Relaxed structures: Fm-3m TiN(100) on I4/mmm Tb2O2Te(101)

11 cells of TiN(100) on 4 of Tb2O2Te(101), with [013] along [1-1-1]; the film is strained by +3.3% and +0.4% in the plane and −0.5% along its normal. The learned potential PET-MAD placed the film on the substrate, for up to three pairs of terminations. DFT then relaxed up to 6 Å on each side of the interface, with the rest of the substrate held and the rest of the film rigid, and the same atoms of each slab alone.

The interface (66 N, 48 O, 48 Tb, 24 Te and 66 Ti atoms), relaxed in r2SCAN+rVV10:
252
Lattice="1.9586 6.5192 0 -13.7098 6.5192 0 0 0 48" pbc="T T F"
Tb 0.001 1.574 7.161
O -1.958 2.525 7.166
Tb -9.792 8.093 7.161
Tb -5.875 8.093 7.161
Tb -1.958 8.093 7.161
O -11.751 9.045 7.166
O -7.834 9.045 7.166
O -3.917 9.045 7.166
Te -11.754 5.758 8.131
Te -7.837 5.758 8.131
Te -3.92 5.758 8.131
Te -0.003 5.758 8.131
O -3.917 2.284 9.132
O 0 2.284 9.132
O -9.793 8.803 9.132
O -5.875 8.803 9.132
Tb -5.876 3.325 9.322
Tb -1.959 3.325 9.322
Tb -11.751 9.845 9.322
Tb -7.834 9.845 9.322
Tb 0 0.651 10.668
Tb -9.793 7.171 10.668
Tb -5.875 7.171 10.668
Tb -1.959 7.171 10.668
O -1.958 1.739 10.94
O -11.751 8.258 10.94
O -7.834 8.258 10.94
O -3.917 8.258 10.94
Te -7.834 4.707 11.864
Te -3.917 4.707 11.864
Te 0 4.707 11.864
Te -9.793 11.226 11.864
O 0 1.153 12.798
O -9.793 7.673 12.798
O -5.876 7.673 12.798
O -1.958 7.673 12.798
Tb -1.958 2.199 13.127
Tb -11.751 8.718 13.127
Tb -7.834 8.718 13.127
Tb -3.917 8.718 13.127
Tb -9.793 6.038 14.337
Tb -5.876 6.038 14.337
Tb -1.959 6.038 14.337
Tb -11.751 12.558 14.337
O -11.751 7.084 14.666
O -7.834 7.084 14.666
O -3.917 7.084 14.666
O 0 7.084 14.666
Te -3.917 3.53 15.6
Te 0 3.53 15.6
Te -9.793 10.05 15.6
Te -5.876 10.05 15.6
O -9.793 6.496 16.534
O -5.876 6.496 16.534
O -1.958 6.496 16.534
O -11.751 13.015 16.534
Tb -1.958 1.022 16.863
Tb -11.751 7.542 16.863
Tb -7.834 7.542 16.863
Tb -3.917 7.542 16.863
Tb -9.793 4.862 18.073
Tb -5.876 4.862 18.073
Tb -1.958 4.862 18.073
Tb -11.751 11.381 18.073
O -11.751 5.907 18.402
O -7.834 5.907 18.402
O -3.917 5.907 18.402
O 0 5.907 18.402
Te -3.917 2.354 19.336
Te 0 2.354 19.336
Te -9.793 8.873 19.336
Te -5.876 8.873 19.336
O -9.793 5.319 20.27
O -5.876 5.319 20.27
O -1.958 5.319 20.27
O -11.751 11.838 20.27
Tb -11.751 6.365 20.6
Tb -7.834 6.365 20.6
Tb -3.917 6.365 20.6
Tb 0 6.365 20.6
Tb -5.876 3.685 21.809
Tb -1.958 3.685 21.809
Tb -11.751 10.204 21.809
Tb -7.834 10.204 21.809
O -7.834 4.731 22.138
O -3.917 4.731 22.138
O 0 4.731 22.138
O -9.793 11.25 22.138
Te -5.891 7.725 23.037
Te 0.026 1.182 23.087
Te -9.78 7.721 23.127
Te -1.956 7.686 23.097
O -5.901 4.159 24.015
O -1.942 4.152 24.01
O -11.726 10.677 24.002
O -7.855 10.697 23.996
Tb -3.919 5.208 24.315
Tb 0.009 5.224 24.301
Tb -7.838 5.261 24.283
Tb -9.799 11.79 24.277
Tb -1.907 2.52 25.604
Tb -7.894 9.104 25.611
Tb -3.997 9.076 25.64
Tb -11.679 9.095 25.666
O -3.915 3.526 25.801
O 0.087 3.576 25.806
O -9.78 10.196 25.848
O -5.997 10.163 25.835
Te -5.906 6.663 26.754
Te -0.07 0.195 26.89
Te -1.976 6.577 26.937
Te -9.821 6.806 26.919
O -1.87 3.202 27.691
O -5.97 3.366 27.658
Tb -3.886 4.141 27.834
Tb 0.041 4.325 27.848
Tb -7.894 4.431 27.833
Tb -9.836 11.14 27.854
O -11.634 9.846 28.025
O -7.937 10.083 28.131
N 0.608 4.458 30.238
Ti -11.437 9.707 30.198
N -9.945 11.555 30.189
N -8.758 5.615 30.26
Ti -10.487 6.829 30.337
N -12.507 8.005 30.285
N -9.387 8.555 30.282
N -6.285 9.211 30.307
Ti -8.1 10.201 30.266
N -1.812 0.917 30.356
N -5.243 3.326 30.402
N -2.378 3.924 30.366
N -5.79 6.241 30.398
N -2.843 6.873 30.424
Ti -7.539 7.384 30.438
Ti -11.747 12.868 30.364
Ti -3.555 2.085 30.535
Ti -0.688 2.651 30.471
Ti -1.121 5.736 30.505
Ti -4.591 8.035 30.483
Ti -6.957 4.49 30.597
Ti -4.055 5.143 30.639
N -10.655 6.816 32.35
N -11.215 9.781 32.327
Ti -9.945 11.524 32.314
N -0.517 2.682 32.433
Ti 0.746 4.441 32.393
Ti -8.904 5.621 32.421
N -7.637 7.421 32.411
Ti -12.422 8.013 32.399
Ti -9.43 8.64 32.388
N -8.166 10.374 32.363
N -11.722 12.747 32.372
Ti -1.75 0.899 32.482
N -3.526 2.103 32.488
Ti -5.294 3.267 32.536
Ti -2.286 3.884 32.511
N -7.083 4.476 32.503
N -4.062 5.08 32.542
N -1.04 5.654 32.466
Ti -5.835 6.289 32.533
Ti -2.82 6.87 32.541
N -4.603 8.049 32.464
Ti -6.408 9.221 32.459
Ti -3.525 2.085 34.549
Ti -0.501 2.68 34.51
Ti -7.121 4.468 34.537
N 0.749 4.461 34.533
N -8.891 5.649 34.539
Ti -1.018 5.647 34.53
Ti -10.653 6.824 34.474
Ti -7.637 7.438 34.511
N -12.429 8.011 34.528
Ti -4.614 8.029 34.546
N -9.423 8.612 34.522
Ti -11.2 9.794 34.484
Ti -8.189 10.386 34.489
N -9.948 11.568 34.502
Ti -11.708 12.753 34.484
N -1.74 0.902 34.569
N -5.316 3.285 34.596
N -2.283 3.873 34.585
Ti -4.066 5.073 34.566
N -5.856 6.249 34.592
N -2.816 6.84 34.598
N -6.398 9.211 34.56
Ti -1.757 0.908 36.646
N -3.534 2.093 36.62
N -0.507 2.686 36.62
Ti -5.318 3.278 36.646
Ti -2.291 3.871 36.646
N -7.095 4.464 36.62
Ti 0.736 4.464 36.646
N -4.068 5.057 36.62
Ti -8.879 5.649 36.646
N -1.041 5.649 36.62
Ti -5.852 6.242 36.646
N -10.656 6.835 36.62
Ti -2.825 6.834 36.646
N -7.629 7.427 36.62
Ti -12.44 8.02 36.646
N -4.602 8.02 36.62
Ti -9.413 8.612 36.646
Ti -6.386 9.205 36.646
N -11.19 9.798 36.62
N -8.163 10.39 36.62
Ti -9.947 11.575 36.646
N -11.724 12.761 36.62
N -1.753 0.908 38.735
Ti -3.536 2.093 38.715
Ti -0.509 2.685 38.715
N -5.314 3.278 38.735
N -2.287 3.871 38.735
Ti -7.097 4.463 38.715
N 0.739 4.464 38.735
Ti -4.07 5.056 38.715
N -8.875 5.649 38.735
Ti -1.043 5.649 38.715
N -5.848 6.242 38.735
Ti -10.658 6.834 38.715
N -2.822 6.834 38.735
Ti -7.631 7.426 38.715
N -12.436 8.02 38.735
Ti -4.604 8.019 38.715
N -9.409 8.612 38.735
N -6.383 9.205 38.735
Ti -11.192 9.797 38.715
Ti -8.165 10.39 38.715
N -9.944 11.576 38.735
Ti -11.726 12.76 38.715
Ti -1.753 0.907 40.698
Ti -5.314 3.277 40.698
Ti -2.287 3.87 40.698
Ti 0.739 4.463 40.698
Ti -8.875 5.648 40.698
Ti -5.848 6.24 40.698
Ti -2.821 6.833 40.698
Ti -12.436 8.018 40.698
Ti -9.409 8.611 40.698
Ti -6.382 9.204 40.698
Ti -9.944 11.574 40.698
N -3.531 2.095 40.862
N -0.504 2.687 40.862
N -7.092 4.465 40.862
N -4.065 5.058 40.862
N -1.038 5.651 40.862
N -10.653 6.836 40.862
N -7.626 7.429 40.862
N -4.599 8.021 40.862
N -11.187 9.799 40.862
N -8.16 10.392 40.862
N -11.721 12.762 40.862

The strained slab of Fm-3m TiN(100) alone (66 N and 66 Ti atoms), relaxed in r2SCAN+rVV10:
132
Lattice="1.9586 6.5192 0 -13.7098 6.5192 0 0 0 24" pbc="T T F"
N -1.756 0.92 6.729
N -5.317 3.29 6.729
N -2.29 3.883 6.729
N 0.737 4.476 6.729
N -8.878 5.661 6.729
N -5.851 6.254 6.729
N -2.824 6.846 6.729
N -12.439 8.032 6.729
N -9.412 8.624 6.729
N -6.385 9.217 6.729
N -9.946 11.587 6.729
Ti -3.536 2.104 6.888
Ti -0.509 2.698 6.888
Ti -7.097 4.475 6.888
Ti -4.07 5.068 6.888
Ti -1.044 5.66 6.888
Ti -10.658 6.846 6.888
Ti -7.631 7.438 6.888
Ti -4.605 8.031 6.889
Ti -11.192 9.809 6.888
Ti -8.166 10.402 6.888
Ti -11.727 12.772 6.888
N -3.536 2.105 8.848
N -0.51 2.698 8.848
N -7.097 4.476 8.848
N -4.07 5.068 8.848
N -1.044 5.661 8.848
N -10.658 6.846 8.848
N -7.632 7.439 8.848
N -4.605 8.031 8.848
N -11.192 9.81 8.848
N -8.166 10.402 8.848
N -11.727 12.773 8.848
Ti -1.756 0.92 8.884
Ti -5.317 3.29 8.884
Ti -2.289 3.883 8.884
Ti 0.737 4.475 8.884
Ti -8.877 5.661 8.884
Ti -5.851 6.254 8.884
Ti -2.824 6.846 8.884
Ti -12.439 8.032 8.884
Ti -9.412 8.624 8.884
Ti -6.385 9.217 8.884
Ti -9.946 11.588 8.884
Ti -3.536 2.105 10.935
Ti -0.509 2.698 10.935
Ti -7.097 4.475 10.935
Ti -4.071 5.068 10.935
Ti -1.044 5.661 10.935
Ti -10.658 6.846 10.935
Ti -7.632 7.439 10.935
Ti -4.604 8.032 10.935
Ti -11.193 9.809 10.935
Ti -8.166 10.402 10.935
Ti -11.727 12.773 10.935
N -1.756 0.92 10.979
N -5.317 3.29 10.979
N -2.29 3.883 10.979
N 0.737 4.476 10.979
N -8.878 5.661 10.979
N -5.851 6.254 10.979
N -2.824 6.846 10.979
N -12.439 8.032 10.979
N -9.412 8.624 10.979
N -6.385 9.217 10.979
N -9.946 11.587 10.979
N -3.534 2.106 13.037
N -0.508 2.698 13.037
N -7.096 4.476 13.037
N -4.069 5.069 13.037
N -1.042 5.662 13.037
N -10.656 6.847 13.037
N -7.63 7.439 13.037
N -4.603 8.032 13.037
N -11.191 9.81 13.037
N -8.164 10.403 13.037
N -11.725 12.773 13.037
Ti -1.757 0.92 13.063
Ti -5.318 3.291 13.063
Ti -2.292 3.883 13.063
Ti 0.735 4.476 13.063
Ti -8.879 5.661 13.063
Ti -5.853 6.254 13.063
Ti -2.826 6.846 13.063
Ti -12.44 8.032 13.063
Ti -9.414 8.624 13.063
Ti -6.387 9.217 13.063
Ti -9.948 11.588 13.063
Ti -3.536 2.105 15.133
Ti -0.51 2.697 15.133
Ti -7.097 4.475 15.133
Ti -4.071 5.068 15.133
Ti -1.044 5.661 15.133
Ti -10.658 6.846 15.133
Ti -7.631 7.439 15.133
Ti -4.605 8.031 15.133
Ti -11.192 9.809 15.133
Ti -8.166 10.402 15.133
Ti -11.727 12.773 15.133
N -1.754 0.92 15.153
N -5.315 3.291 15.153
N -2.288 3.883 15.153
N 0.739 4.476 15.153
N -8.876 5.661 15.153
N -5.849 6.254 15.153
N -2.822 6.847 15.153
N -12.437 8.032 15.153
N -9.41 8.624 15.153
N -6.383 9.217 15.153
N -9.944 11.588 15.153
Ti -1.754 0.919 17.116
Ti -5.315 3.289 17.116
Ti -2.288 3.882 17.116
Ti 0.739 4.475 17.116
Ti -8.876 5.66 17.116
Ti -5.849 6.253 17.116
Ti -2.822 6.845 17.116
Ti -12.437 8.031 17.116
Ti -9.41 8.623 17.116
Ti -6.383 9.216 17.116
Ti -9.944 11.587 17.116
N -3.532 2.107 17.279
N -0.505 2.7 17.279
N -7.093 4.478 17.279
N -4.066 5.07 17.279
N -1.039 5.663 17.279
N -10.654 6.848 17.279
N -7.627 7.441 17.279
N -4.6 8.034 17.279
N -11.188 9.811 17.279
N -8.161 10.404 17.279
N -11.722 12.775 17.279
